Relaxed structures from a DFT study of interstitial H near the interface of HfO2/SiO2 on Si0.75Ge0.25(001) strained to Si

They can include metastable forms and reference structures, such as a clean host or a free molecule. Learned potentials proposed many of the starting structures, and made any amorphous part.

A periodic cell (Ge22H5Hf33O130Si100, net moment 1 μB), relaxed in HSE06:
290
Lattice="10.8885 0 0 0 10.8885 0 1.0626 -0.3853 38.1647" pbc="T T T"
O 2.771 2.802 0.094
Si 4.023 3.838 0.23
O 8.302 8.133 0.162
Si 9.478 9.254 0.222
Si 1.566 1.745 0.344
Si 1.992 7.057 0.311
Si 4.041 9.411 0.31
Si 7.189 6.983 0.411
Si 7.634 1.83 0.459
Si 9.199 3.625 0.487
H 5.332 1.283 0.671
Si 5.591 2.593 1.506
Si 0.226 8.11 1.524
Ge 2.794 0.066 1.586
Si 3.076 5.503 1.647
Ge 5.568 8.186 1.636
Si 8.527 0.051 1.65
Ge 0.062 2.754 1.802
Ge 8.257 5.372 1.752
Si 4.213 1.387 3.028
Ge 1.551 4.226 3.015
Si 9.766 6.78 2.98
Si 1.492 9.505 2.989
Ge 6.991 9.635 2.968
Si 6.887 4.018 3.124
Si 4.33 6.8 3.122
Si 9.759 1.284 3.201
Si 5.581 0.042 4.393
Si 8.329 2.694 4.44
Ge 2.882 2.76 4.424
Si 0.172 5.506 4.444
Si 2.897 8.19 4.378
Ge 8.369 8.169 4.352
Si 5.639 5.438 4.503
Si 0.244 10.83 4.491
Si 1.551 1.36 5.837
Si 6.949 1.362 5.767
Si 4.24 4.117 5.812
Si 9.711 4.089 5.786
Si 7.017 6.817 5.818
Si 1.542 6.852 5.76
Si 4.263 9.54 5.781
Si 9.713 9.517 5.786
Ge 8.33 0 7.148
Si 2.948 0.039 7.177
Ge 5.591 2.717 7.157
Si 11.063 2.728 7.178
Ge 2.88 5.49 7.175
Si 8.389 5.471 7.171
Ge 11.046 8.146 7.176
Si 5.634 8.181 7.168
Si 9.706 1.368 8.54
Ge 6.979 4.122 8.546
Ge 1.547 9.566 8.549
Si 4.272 1.367 8.596
Si 1.52 4.101 8.554
Si 4.293 6.823 8.556
Si 9.702 6.794 8.603
Si 6.984 9.525 8.564
Si 5.671 0.022 9.935
Si 11.012 0 9.914
Si 2.926 2.792 9.903
Si 5.608 5.468 9.946
Si 8.34 8.179 9.943
Ge 8.332 2.7 9.959
Si 11.075 5.444 9.952
Ge 2.941 8.178 9.964
Si 1.53 1.394 11.13
Si 9.682 4.113 11.287
Si 1.54 6.804 11.329
Si 6.962 6.828 11.284
Si 4.354 9.562 11.293
Si 6.976 1.338 11.401
Si 4.287 4.111 11.357
Si 9.673 9.54 11.351
Ge 2.938 0.109 12.506
Ge 11.035 2.655 12.545
Si 2.96 5.535 12.701
Ge 8.311 5.476 12.689
Ge 5.664 8.188 12.749
Si 11.074 8.178 12.678
Si 8.316 -0.029 12.796
Si 5.636 2.728 12.76
Ge 1.546 4.071 13.878
Si 1.626 9.591 13.869
Si 4.266 1.329 14.075
Si 9.747 1.312 14.063
Si 9.72 6.848 14.072
Si 6.963 4.1 14.151
Si 4.221 6.907 14.187
Ge 7.017 9.517 14.348
Si 2.62 2.5 15.227
Si 10.892 5.207 15.219
Si 0.529 0.173 15.292
Si 8.686 2.964 15.31
Si 3.241 8.767 15.342
Si 5.827 5.753 15.446
Si 5.035 10.412 15.39
Si 8.236 7.828 15.627
O 1.546 1.375 15.725
O 9.788 4.098 15.774
O 7.048 6.746 15.88
H 0.762 5.811 16.333
O 3.043 3.296 16.574
O 8.15 2.199 16.65
O 11.18 10.246 16.699
H 5.27 -0.05 16.799
O 2.463 8.651 16.814
O 5.116 5.393 16.867
O 8.887 8.065 17.121
Si 1.267 9.365 17.669
Si 2.578 3.379 18.117
O 6.46 3.535 18.063
Si 7.851 2.713 18.153
O 1.059 3.98 18.232
O 10.034 5.913 18.167
Si 5.305 4.642 18.275
Si 9.783 7.5 18.358
O 11.211 8.253 18.366
O 9.215 3.473 18.631
O 2.661 1.904 18.742
O 3.815 4.214 18.782
Si 10.493 4.487 18.804
O 1.954 10.265 18.824
O 7.465 1.492 19.112
O 5.936 5.566 19.447
Si 2.052 0.752 19.675
O 9.012 7.746 19.791
O 11.437 1.256 20.045
O 6.658 10.072 20.13
Si 7.524 0.543 20.404
O 10.707 4.713 20.376
O 9.115 0.249 20.609
O 2.915 0.574 21.021
Si 6.374 5.185 20.961
Si 10.379 1.023 21.215
O 7.813 4.53 21.242
Si 9.191 7.983 21.386
Hf 5.991 8.793 21.454
O 5.268 4.162 21.593
O 6.369 6.657 21.661
O 7.058 1.209 21.79
O 3.239 5.761 21.829
O 10.352 8.94 21.776
Hf 9.702 4.456 21.987
O 4.148 8.227 22.039
O 10.025 2.406 22.057
O 9.309 6.569 22.229
O 7.844 8.554 22.2
O 2.846 3.148 22.329
O 1.553 7.707 22.31
Si 3.878 4.371 22.353
O 11.036 0.274 22.494
Si 3.012 7.19 22.531
O 5.408 10.256 22.734
Hf 3.131 1.034 22.93
O 11.27 4.801 23.307
Hf 0.695 9.235 23.29
O 2.591 9.959 23.442
Hf 7.57 6.632 23.485
Hf 6.574 0.845 23.68
O 4.885 1.934 23.731
O 1.581 1.817 23.877
O 3.834 4.601 24.007
O 6.464 5.006 23.983
Hf 10.432 1.541 24.11
O 8.848 4.862 24.104
O 8.401 1.98 24.16
O 3.344 7.211 24.203
O 5.874 7.605 24.205
Hf 1.838 3.828 24.333
Hf 4.44 9.193 24.285
O 11.458 7.827 24.82
Hf 10.42 6.031 24.885
O 8.723 7.437 24.939
O 10.638 10.609 24.892
O 6.219 10.151 25.049
Hf 5.036 5.914 25.148
O 3.711 0.326 25.226
Hf 7.493 3.605 25.172
O 11.002 3.061 25.417
O 1.371 5.482 25.611
O 6.57 1.674 25.683
Hf 4.533 2.184 25.864
O 2.71 3.004 26.048
O 5.58 4.004 26.09
Hf 2.153 7.312 26.167
O 3.707 8.77 26.184
O 6.696 6.263 26.485
O 3.751 6.022 26.666
O 8.609 9.762 26.677
O 9.785 5.994 26.761
Hf 6.826 -0.25 26.91
Hf 8.3 7.575 26.939
Hf 10.528 10.422 26.945
O 1.458 0.767 27.014
O 1.281 9.115 27.031
O 7.983 3.749 27.065
Hf 3.02 10.465 27.07
O 9.931 1.45 27.199
Hf 0.939 2.706 27.317
O 4.692 0.894 27.505
O 6.506 8.818 27.718
Hf 6.51 4.914 28.053
O 1.94 6.895 28.224
O 9.975 7.928 28.178
O 7.262 1.134 28.337
O 10.387 3.909 28.353
Hf 8.874 2.494 28.532
O 2.243 3.783 28.476
O 4.909 3.675 28.628
Hf 3.379 5.466 28.65
O 8.026 6.167 28.7
Hf 9.958 5.853 28.902
O 5.219 6.393 29.001
O 2.775 9.71 29.032
O 10.625 10.322 29.025
Hf 0.833 8.503 29.133
Hf 5.598 1.875 29.357
O 0.93 1.863 29.511
Hf 5.774 8.329 29.548
O 7.299 3.458 29.564
O 5.408 10.477 29.805
O 3.735 1.5 30.055
O 11.067 6.93 30.269
O 9.275 1.868 30.419
Hf 2.364 2.965 30.356
O 2.906 5.098 30.535
O 7.386 8.206 30.53
Hf 10.899 0.48 30.733
Hf 3.614 10.359 30.681
O 9.548 4.647 30.901
O 0.908 9.349 31.039
O 4.421 8.476 31.056
O 5.858 2.485 31.4
Hf 7.934 3.233 31.551
O 1.949 0.835 31.756
O 1.071 3.682 31.811
Si 10.592 4.493 32.111
Si 7.722 8.399 32.095
O 3.516 3.375 32.223
O 7.08 4.912 32.241
Hf 11.17 7.859 32.301
O 9.887 0.084 32.423
O 2.408 7.203 32.419
O 9.181 7.838 32.356
O 7.473 9.942 32.475
Hf 2.526 5.177 32.616
Si 4.834 2.581 32.669
O 7.824 1.695 32.779
O 11.252 5.804 32.767
O 6.517 7.581 32.911
O 3.213 9.825 32.856
O 4.253 1.1 33.027
Si 8.421 0.237 33.073
Si 2.743 0.459 33.145
O 4.743 5.942 33.103
Hf 4.066 7.943 33.121
O 9.784 3.584 33.219
Si 6.39 5.932 33.248
O 5.437 3.277 34.013
O 11.194 8.704 34.098
O 1.917 0.765 34.459
O 2.454 5.191 34.578
O 8.284 0.059 34.694
O 7.201 5.834 34.658
Si 10 3.431 34.875
O 3.433 7.599 34.978
O 11.519 2.872 35.226
O 8.799 2.51 35.389
O 9.648 4.903 35.427
O 9.272 7.452 35.411
O 3.498 2.482 35.492
Si 5.121 2.755 35.54
Si 10.768 8.121 35.531
Si 1.956 1.931 35.595
Si 8.498 6.048 35.621
Si 2.457 6.439 35.601
Si 7.842 1.235 35.705
O 6.228 1.548 35.687
O 11.839 6.967 35.88
O 5.426 3.753 36.792
O 10.819 9.179 36.793
O 1.841 1.239 37.053
O 2.858 5.869 37.072
O 7.875 5.974 37.117
O 8.243 0.788 37.193
H 5.743 9.593 37.26
H 10.789 3.706 37.356
O 3.979 7.934 38.013

A periodic cell (Ge22H5Hf33O130Si100, net moment 1 μB), relaxed in HSE06:
290
Lattice="10.8885 0 0 0 10.8885 0 1.0626 -0.3853 38.1647" pbc="T T T"
O 2.919 2.558 0.144
O 8.336 8.13 0.167
Si 4.021 9.248 0.16
Si 9.533 9.232 0.219
Si 1.517 1.737 0.284
Si 4.053 3.739 0.27
Si 2.048 6.907 0.268
Si 7.193 7.013 0.427
Si 7.558 1.786 0.498
Si 9.165 3.577 0.507
Ge 2.186 10.471 0.97
Si 0.306 8.077 1.484
Si 8.573 0.029 1.636
Si 5.756 2.762 1.641
Si 3.078 5.397 1.664
Ge 8.298 5.391 1.74
Ge 5.585 8.252 1.656
Ge 0.089 2.765 1.802
H 3.619 0.544 2.227
Si 9.846 6.741 2.949
Si 1.484 9.469 2.996
Ge 7.073 9.62 2.991
Si 4.48 1.433 3.092
Ge 1.588 4.169 3.059
Si 4.35 6.788 3.079
Si 9.787 1.287 3.188
Si 6.949 4.097 3.162
Ge 8.455 8.135 4.339
Ge 2.973 2.718 4.415
Si 8.382 2.713 4.445
Si 2.956 8.197 4.356
Si 5.726 0.027 4.464
Si 0.23 5.493 4.457
Si 5.667 5.481 4.515
Si 0.277 10.839 4.483
Si 1.622 1.34 5.828
Si 7.051 1.376 5.816
Si 4.292 4.116 5.809
Si 9.772 4.085 5.801
Si 7.076 6.825 5.822
Si 1.6 6.861 5.752
Si 4.329 9.532 5.78
Si 9.769 9.508 5.784
Si 3.005 0.021 7.18
Ge 8.415 -0.006 7.174
Si 0.248 2.72 7.175
Ge 5.646 2.723 7.165
Ge 2.934 5.492 7.173
Si 8.438 5.465 7.177
Ge 0.214 8.143 7.177
Si 5.697 8.183 7.176
Si 4.323 1.365 8.595
Si 9.788 1.363 8.555
Si 1.575 4.103 8.555
Ge 7.034 4.12 8.559
Si 4.354 6.817 8.558
Si 9.753 6.793 8.603
Si 7.041 9.529 8.574
Ge 1.603 9.556 8.556
Si 5.721 0.023 9.939
Si 11.079 -0.007 9.931
Si 2.978 2.79 9.906
Si 8.393 8.177 9.949
Ge 8.391 2.692 9.961
Si 11.124 5.441 9.953
Si 5.662 5.464 9.957
Ge 2.997 8.168 9.969
Si 1.588 1.393 11.142
Si 9.732 4.111 11.291
Si 1.589 6.797 11.331
Si 7.014 6.827 11.292
Si 4.405 9.561 11.296
Si 7.028 1.335 11.405
Si 4.338 4.107 11.364
Si 9.726 9.536 11.359
Ge 2.992 0.106 12.518
Ge 11.082 2.651 12.549
Si 3.006 5.529 12.706
Ge 8.36 5.472 12.695
Si 11.123 8.169 12.684
Si 8.363 -0.034 12.8
Si 5.685 2.724 12.766
Ge 5.711 8.187 12.752
Ge 1.588 4.069 13.884
Si 1.672 9.588 13.872
Si 4.316 1.327 14.089
Si 9.789 1.311 14.067
Si 9.766 6.844 14.082
Si 7.007 4.1 14.156
Si 4.262 6.909 14.188
Ge 7.059 9.515 14.352
Si 2.659 2.495 15.233
Si 10.934 5.201 15.23
Si 0.568 0.167 15.291
Si 8.725 2.961 15.318
Si 5.864 5.753 15.447
Si 3.281 8.766 15.352
Si 5.079 10.408 15.401
Si 8.273 7.825 15.629
O 1.589 1.364 15.726
O 9.831 4.091 15.784
O 7.086 6.742 15.885
H 0.804 5.803 16.345
O 3.063 3.294 16.584
O 8.179 2.196 16.655
O 11.211 10.238 16.695
H 5.322 -0.059 16.811
O 2.497 8.65 16.822
O 5.137 5.397 16.863
O 8.917 8.071 17.123
Si 1.295 9.361 17.672
Si 2.593 3.381 18.125
O 6.478 3.539 18.052
Si 7.866 2.714 18.154
O 1.074 3.982 18.243
O 10.052 5.914 18.167
Si 5.321 4.644 18.27
Si 9.806 7.501 18.362
O 11.238 8.25 18.37
O 9.227 3.476 18.638
O 2.671 1.908 18.755
O 3.832 4.217 18.782
Si 10.506 4.49 18.81
O 1.972 10.267 18.828
O 7.468 1.498 19.116
O 5.947 5.566 19.445
Si 2.057 0.754 19.681
O 9.028 7.748 19.79
O 11.437 1.252 20.043
O 6.651 10.078 20.131
Si 7.52 0.547 20.407
O 10.709 4.719 20.383
O 9.111 0.252 20.613
O 2.913 0.577 21.031
Si 6.365 5.188 20.964
Si 10.378 1.025 21.214
O 7.804 4.534 21.253
Si 9.186 7.986 21.387
Hf 5.98 8.799 21.454
O 5.255 4.168 21.593
O 6.355 6.661 21.662
O 7.052 1.211 21.794
O 3.226 5.767 21.83
O 10.339 8.95 21.785
Hf 9.695 4.461 21.989
O 4.136 8.234 22.038
O 10.018 2.41 22.054
O 9.302 6.573 22.232
O 7.834 8.554 22.194
O 2.832 3.154 22.331
O 1.54 7.714 22.312
Si 3.864 4.377 22.353
O 11.035 0.282 22.496
Si 2.999 7.197 22.531
O 5.402 10.259 22.738
Hf 3.116 1.043 22.94
O 11.256 4.808 23.312
Hf 0.684 9.242 23.295
O 2.581 9.964 23.447
Hf 7.558 6.636 23.483
Hf 6.561 0.852 23.684
O 4.872 1.94 23.734
O 1.566 1.827 23.884
O 3.819 4.607 24.007
O 6.45 5.013 23.986
Hf 10.417 1.549 24.108
O 8.834 4.867 24.106
O 8.386 1.989 24.161
O 3.331 7.218 24.203
O 5.861 7.612 24.204
Hf 1.824 3.836 24.338
Hf 4.428 9.198 24.287
O 11.441 7.834 24.822
Hf 10.402 6.038 24.889
O 8.704 7.443 24.941
O 10.617 10.618 24.894
Hf 5.021 5.923 25.148
O 6.198 10.16 25.057
O 3.691 0.339 25.231
Hf 7.478 3.612 25.176
O 10.981 3.067 25.418
O 1.352 5.489 25.616
O 6.555 1.682 25.688
Hf 4.517 2.192 25.869
O 2.693 3.011 26.052
O 5.563 4.013 26.091
Hf 2.135 7.321 26.169
O 3.687 8.779 26.185
O 6.671 6.275 26.49
O 3.732 6.029 26.665
O 8.585 9.769 26.681
O 9.761 5.999 26.763
Hf 6.803 -0.242 26.919
Hf 8.276 7.584 26.942
Hf 10.504 10.43 26.948
O 1.435 0.774 27.016
O 1.26 9.124 27.033
O 7.961 3.758 27.073
Hf 2.998 10.474 27.072
O 9.905 1.458 27.207
Hf 0.912 2.712 27.317
O 4.672 0.901 27.51
O 6.479 8.83 27.731
Hf 6.487 4.922 28.056
O 1.92 6.902 28.224
O 9.953 7.936 28.176
O 7.237 1.141 28.347
O 10.364 3.916 28.356
Hf 8.849 2.503 28.543
O 2.218 3.782 28.476
O 4.884 3.682 28.625
Hf 3.355 5.466 28.644
O 8 6.179 28.701
Hf 9.932 5.86 28.903
O 5.189 6.4 29.007
O 2.754 9.716 29.036
O 10.597 10.328 29.027
Hf 0.81 8.511 29.133
Hf 5.571 1.884 29.364
O 0.897 1.866 29.512
O 7.27 3.467 29.571
Hf 5.733 8.338 29.558
O 5.376 10.487 29.818
O 3.706 1.51 30.058
O 11.042 6.939 30.267
O 9.246 1.878 30.431
Hf 2.329 2.967 30.357
O 2.87 5.101 30.528
O 7.344 8.214 30.54
Hf 10.866 0.486 30.737
Hf 3.581 10.366 30.691
O 9.508 4.663 30.887
O 0.88 9.359 31.04
O 4.385 8.488 31.076
O 5.825 2.504 31.409
Hf 7.898 3.245 31.564
O 1.922 0.844 31.754
O 1.023 3.689 31.805
Si 10.546 4.506 32.102
Si 7.682 8.407 32.104
O 3.476 3.385 32.225
O 7.045 4.926 32.258
Hf 11.129 7.871 32.298
O 9.856 0.091 32.429
O 2.363 7.217 32.422
O 9.142 7.845 32.355
O 7.44 9.951 32.486
Hf 2.48 5.188 32.597
Si 4.8 2.601 32.677
O 7.79 1.701 32.787
O 11.208 5.814 32.758
O 6.478 7.593 32.923
O 3.175 9.841 32.885
O 4.223 1.118 33.035
Si 8.391 0.245 33.083
O 4.698 5.957 33.102
Hf 4.01 7.95 33.148
Si 2.712 0.481 33.151
O 9.708 3.61 33.203
Si 6.344 5.946 33.258
O 5.404 3.304 34.019
O 11.155 8.711 34.094
O 1.879 0.822 34.452
O 2.398 5.16 34.552
O 8.259 0.064 34.707
O 7.131 5.856 34.683
Si 9.929 3.458 34.862
O 3.363 7.561 34.997
O 11.465 2.938 35.165
O 8.763 2.506 35.407
O 9.57 4.92 35.422
O 9.215 7.478 35.41
O 3.46 2.537 35.487
Si 5.088 2.763 35.541
Si 10.725 8.12 35.522
Si 1.905 2.022 35.551
Si 8.437 6.076 35.634
Si 2.379 6.389 35.594
Si 7.792 1.234 35.715
O 6.177 1.539 35.652
O 11.764 6.931 35.85
O 5.411 3.706 36.834
O 10.826 9.171 36.784
O 1.75 1.401 37.026
O 2.719 5.754 37.056
O 7.841 6.01 37.14
H 5.744 9.47 37.138
O 8.115 0.79 37.223
H 10.728 3.624 37.353
O 4.303 7.496 37.887

A periodic cell (Ge22H5Hf33O130Si100, charge -1), relaxed in HSE06:
290
Lattice="10.8885 0 0 0 10.8885 0 1.0626 -0.3853 38.1647" pbc="T T T"
O 2.836 2.738 0.075
Si 9.349 3.818 0.129
O 8.282 8.142 0.13
Si 4.018 3.849 0.24
Si 9.464 9.246 0.23
Si 1.968 7.039 0.337
Si 4.058 9.391 0.303
Si 1.566 1.754 0.364
Si 7.217 6.956 0.448
Si 6.755 1.027 0.579
H 5.682 10.872 0.716
Si 0.22 8.117 1.535
Ge 2.815 0.069 1.566
Si 5.643 2.783 1.625
Ge 5.586 8.165 1.648
Si 8.502 0.001 1.669
Ge 10.878 2.857 1.676
Ge 8.408 5.353 1.678
Si 3.04 5.48 1.665
Si 4.262 1.396 2.975
Ge 1.538 4.16 3.006
Si 9.781 6.785 2.996
Si 1.507 9.521 2.974
Ge 7.036 9.549 3.026
Si 9.752 1.355 3.103
Si 6.972 4.094 3.067
Si 4.323 6.79 3.111
Si 0.221 -0.018 4.422
Si 5.61 0.035 4.365
Ge 2.914 2.733 4.403
Si 8.337 2.713 4.409
Si 0.204 5.496 4.431
Ge 8.407 8.132 4.415
Si 2.9 8.192 4.369
Si 5.669 5.444 4.469
Si 6.971 1.367 5.74
Si 1.555 1.354 5.805
Si 4.273 4.109 5.778
Si 9.726 4.091 5.771
Si 1.558 6.846 5.752
Si 7.023 6.795 5.835
Si 4.277 9.544 5.76
Si 9.742 9.544 5.775
Ge 8.348 0.013 7.135
Ge 5.612 2.713 7.139
Si 2.949 0.033 7.155
Si 11.08 2.728 7.158
Ge 2.911 5.484 7.152
Si 8.402 5.454 7.175
Si 5.644 8.184 7.157
Ge 11.068 8.156 7.16
Si 9.726 1.372 8.53
Si 1.54 4.102 8.533
Ge 6.995 4.106 8.546
Si 4.309 6.819 8.546
Si 7.001 9.53 8.547
Ge 1.567 9.561 8.545
Si 4.28 1.366 8.572
Si 9.717 6.8 8.585
Si 5.68 0.022 9.918
Si 11.028 -0.002 9.904
Si 2.939 2.79 9.888
Si 11.092 5.447 9.934
Si 5.624 5.463 9.937
Si 8.352 8.181 9.93
Ge 8.351 2.693 9.959
Ge 2.957 8.17 9.959
Si 1.545 1.394 11.12
Si 4.299 4.109 11.347
Si 9.7 4.115 11.277
Si 1.552 6.799 11.323
Si 6.976 6.827 11.274
Si 9.687 9.539 11.342
Si 4.37 9.56 11.283
Si 6.987 1.332 11.392
Ge 2.951 0.106 12.498
Ge 11.05 2.655 12.537
Si 2.972 5.53 12.695
Ge 8.326 5.476 12.679
Ge 5.678 8.185 12.741
Si 11.085 8.175 12.671
Si 8.327 -0.033 12.789
Si 5.648 2.725 12.751
Ge 1.559 4.068 13.878
Si 1.637 9.589 13.862
Si 4.278 1.326 14.069
Si 9.758 1.312 14.055
Si 6.975 4.099 14.141
Si 9.732 6.846 14.07
Si 4.233 6.904 14.18
Ge 7.029 9.514 14.343
Si 2.631 2.493 15.224
Si 10.9 5.202 15.215
Si 0.539 0.17 15.283
Si 8.695 2.962 15.304
Si 3.252 8.764 15.336
Si 5.839 5.749 15.439
Si 5.045 10.409 15.383
Si 8.244 7.824 15.622
O 1.558 1.369 15.728
O 9.797 4.094 15.779
O 7.058 6.741 15.887
H 0.764 5.804 16.335
O 8.155 2.199 16.65
O 3.052 3.282 16.581
O 11.187 10.244 16.695
H 5.278 -0.056 16.794
O 2.473 8.652 16.814
O 5.128 5.382 16.864
O 8.893 8.061 17.122
Si 1.274 9.364 17.663
Si 2.584 3.374 18.119
O 6.464 3.526 18.077
Si 7.857 2.707 18.152
O 1.065 3.977 18.238
O 10.04 5.911 18.177
Si 5.31 4.637 18.273
Si 9.789 7.499 18.357
O 11.218 8.253 18.366
O 9.219 3.469 18.636
O 2.662 1.904 18.76
O 3.82 4.211 18.783
Si 10.498 4.483 18.807
O 1.956 10.263 18.826
O 7.477 1.482 19.113
O 5.937 5.562 19.449
Si 2.05 0.746 19.682
O 9.019 7.748 19.792
O 11.433 1.246 20.053
O 6.654 10.069 20.137
Si 7.521 0.54 20.409
O 10.708 4.704 20.382
O 9.11 0.242 20.627
O 2.91 0.566 21.031
Si 6.372 5.181 20.963
Si 10.378 1.017 21.226
O 7.81 4.524 21.248
Si 9.19 7.979 21.389
Hf 5.987 8.788 21.46
O 5.263 4.161 21.597
O 6.368 6.653 21.663
O 7.049 1.208 21.793
O 3.232 5.756 21.834
O 10.348 8.935 21.787
Hf 9.7 4.451 21.992
O 4.142 8.222 22.031
O 10.023 2.402 22.065
O 9.305 6.563 22.23
O 7.843 8.55 22.203
O 2.843 3.142 22.335
O 1.548 7.702 22.317
Si 3.873 4.367 22.358
O 11.034 0.269 22.505
Si 3.008 7.187 22.534
O 5.404 10.251 22.74
Hf 3.127 1.029 22.94
O 11.266 4.795 23.314
Hf 0.691 9.23 23.301
O 2.588 9.951 23.448
Hf 7.568 6.629 23.49
Hf 6.569 0.842 23.687
O 4.881 1.93 23.737
O 1.576 1.812 23.884
O 3.828 4.6 24.011
O 6.46 5.005 23.984
Hf 10.428 1.535 24.123
O 8.844 4.858 24.109
O 8.396 1.974 24.163
O 3.343 7.21 24.205
O 5.871 7.604 24.206
Hf 1.834 3.822 24.344
Hf 4.436 9.192 24.296
O 11.454 7.82 24.827
Hf 10.415 6.025 24.897
O 8.72 7.431 24.947
O 10.632 10.601 24.9
O 6.215 10.149 25.056
O 3.706 0.321 25.229
Hf 7.486 3.6 25.177
Hf 5.033 5.912 25.153
O 10.998 3.055 25.425
O 1.369 5.477 25.617
O 6.566 1.67 25.687
Hf 4.529 2.176 25.876
O 2.707 2.997 26.055
O 5.574 3.999 26.085
Hf 2.149 7.306 26.179
O 3.702 8.765 26.192
O 6.691 6.258 26.487
O 3.746 6.016 26.668
O 8.601 9.756 26.688
O 9.784 5.989 26.771
Hf 6.816 -0.254 26.922
O 1.452 0.76 27.014
Hf 8.296 7.568 26.952
O 1.275 9.108 27.038
Hf 10.52 10.415 26.959
O 7.978 3.745 27.066
Hf 3.011 10.458 27.083
O 9.923 1.444 27.205
Hf 0.932 2.697 27.335
O 4.688 0.88 27.507
O 6.494 8.813 27.722
Hf 6.506 4.906 28.058
O 1.943 6.893 28.231
O 9.966 7.922 28.189
O 7.254 1.133 28.343
O 10.379 3.904 28.362
Hf 8.867 2.487 28.546
O 2.237 3.774 28.482
O 4.907 3.666 28.619
Hf 3.373 5.454 28.66
O 8.02 6.161 28.701
Hf 9.951 5.843 28.923
O 5.212 6.383 29.001
O 2.767 9.712 29.041
O 10.618 10.316 29.03
Hf 0.826 8.496 29.148
Hf 5.591 1.873 29.376
O 0.919 1.857 29.506
O 7.298 3.462 29.569
Hf 5.751 8.321 29.552
O 5.405 10.483 29.814
O 3.721 1.503 30.05
O 11.066 6.918 30.271
O 9.274 1.865 30.42
Hf 2.344 2.962 30.374
O 2.893 5.089 30.537
O 7.362 8.159 30.523
Hf 10.889 0.473 30.746
Hf 3.611 10.364 30.693
O 9.541 4.642 30.922
O 0.889 9.343 31.048
O 4.404 8.476 31.052
O 5.834 2.509 31.398
Hf 7.924 3.245 31.569
O 1.936 0.837 31.753
O 1.05 3.675 31.825
Si 7.705 8.38 32.085
O 3.492 3.373 32.228
Si 10.571 4.479 32.151
O 7.065 4.918 32.252
O 9.166 7.829 32.341
Hf 11.156 7.853 32.325
O 9.864 0.077 32.42
O 2.393 7.202 32.421
O 7.455 9.933 32.413
Hf 2.506 5.175 32.635
O 7.79 1.677 32.737
Si 4.817 2.59 32.677
O 11.238 5.799 32.782
O 3.2 9.828 32.85
O 6.503 7.58 32.918
O 4.243 1.098 33.008
Si 8.386 0.224 33.051
Si 2.732 0.463 33.15
O 4.726 5.945 33.103
Hf 4.049 7.941 33.136
O 9.757 3.574 33.248
Si 6.373 5.931 33.269
O 5.415 3.289 34.016
O 11.165 8.697 34.106
O 1.906 0.765 34.458
O 2.452 5.198 34.582
O 8.201 0.026 34.656
O 7.169 5.836 34.679
Si 9.951 3.391 34.937
O 3.417 7.604 34.977
O 11.483 2.842 35.237
O 8.725 2.452 35.34
O 9.593 4.872 35.449
O 9.258 7.426 35.41
O 3.458 2.516 35.471
Si 5.082 2.766 35.549
Si 10.746 8.109 35.548
Si 1.932 1.923 35.613
Si 2.449 6.439 35.619
Si 7.767 1.194 35.691
O 6.154 1.529 35.664
Si 8.466 6.034 35.658
O 11.828 6.959 35.87
O 5.419 3.758 36.793
O 10.814 9.172 36.795
O 1.881 1.199 37.049
O 8.126 0.683 37.15
O 2.871 5.878 37.074
O 7.84 5.983 37.144
H 5.68 9.492 37.181
H 11.452 4.403 37.765
O 3.975 7.908 38.071
